Computed properties of MgLaNiGe2 (I-4m2)

MgLaNiGe2 was modelled from MgLaPtGe2 (I-4m2; itself a constructed crystal) by replacing Pt by Ni.

Method
r2SCAN: meta-GGA DFT (our DFT code), gave the structure
HSE06: hybrid DFT (our DFT code), relaxed for itself
PBEsol: plane-wave DFT (our DFT code), relaxed for itself
PET-OMat-S: machine-learned potential, relaxed for itself

Computing times, on virtual CPUs of a shared AMD EPYC server
Method | k-points | One run
r2SCAN (our DFT code) | 9×9×9 | 59 s on 1 CPU
PBEsol (our DFT code) | 9×9×9 | 40 s on 1 CPU
revTPSS (VASP) | 9×9×9 | not given
HSE06 (our DFT code) | 7×7×7 | 51 s on 4 CPUs
PET-OMat-S | n/a | under 1 s on 1 CPU
PBEsol+DMFT (w2dynamics) | 10×10×10 | not given
One run is the wall time to compute the 5-atom cell from scratch, at fixed geometry with those k-points, plus any analysis of its bands, orbitals and charges, which differs between methods. DMFT's k-points and times are for primitive cells, which can have fewer atoms, and one run covers its bands and all the iterations of its loop.

The properties listed below are for a state with no moment on Ni. HSE06 tends to make a metal's bands too wide and its moments too large, so a GGA is often nearer to measurement. The density of states is a broadened average over interpolated bands, and can be 20% or more from the value at the Fermi level itself.

Structure
data_MgLaNiGe2
_symmetry_space_group_name_H-M 'I-4m2'
_symmetry_Int_Tables_number 119
_cell_length_a 4.217
_cell_length_b 4.217
_cell_length_c 10.846
_cell_angle_alpha 90
_cell_angle_beta 90
_cell_angle_gamma 90
loop_
_atom_site_label
_atom_site_fract_x
_atom_site_fract_y
_atom_site_fract_z
Mg1 0.5 0 0.25
Ge1 0 0 0.3825
La1 0 0 0
Ni1 0 0.5 0.25

Stability
At 0 K, PBEsol finds no imaginary vibration at the zone centre.

Properties
Property | r2SCAN | HSE06 | PBEsol | PET-OMat-S
Formation energy (eV/atom) | −0.631 | −0.653 | −0.620 | −0.600
Volume per atom (Å³) | 19.29 | 19.24 | 18.79 | 19.52
Bulk modulus (GPa) | 89 | 89 | 91 | 81
Density of states at E_F (states/eV per atom) | 0.30 | 0.22 | 0.30 | n/a
Shear modulus (GPa) | 57 | 58 | 57 | 49
Debye temperature from elasticity (K) | 370 | 371 | 367 | 345
Highest phonon at Γ (cm⁻¹) | n/a | 323 | 323 | 314

It has no band gap in r2SCAN, and the states at the Fermi level are mainly Ge p, Ni d and La d. It has none in HSE06 either. Dynamical mean-field theory (PBEsol+DMFT in w2dynamics; U = 8.5 eV and J = 0.93 eV on Ni d; no 4f states) describes the paramagnet at 600 K. Such results depend on U and J. The paramagnet is a Fermi liquid. It has a mass enhancement of 1.2 and no large unscreened d moment.